Relaxed surfaces of NaAlP2 (P212121)

Miller indices refer to the conventional cell with roughly a = 5.2 Å, b = 5.2 Å, c = 12.8 Å. A slab's termination, or an adsorbate's site, needn't be the most stable one. Unless it was free, the lattice is the bulk crystal's, which may come from another functional.

A (001) slab (4 Al, 4 Na and 8 P atoms), relaxed in r2SCAN:
16
Lattice="5.1355 0 0 0 5.1693 0 0 0 27.2208" pbc="T T F"
Na 3.318 1.598 7.712
P 0.77 2.632 8.826
P 4.333 4.226 8.863
Al 0.024 0.846 10.215
Al 2.535 3.434 10.207
P 3.35 1.637 11.532
P 1.785 0.042 11.577
Na 4.425 4.034 12.988
Na 1.858 1.136 14.233
P 4.353 5.127 15.644
P 0.782 3.533 15.688
Al 5.102 1.736 17.014
Al 2.592 4.323 17.006
P 1.766 0.944 18.358
P 3.337 2.538 18.394
Na 0.751 3.571 19.508
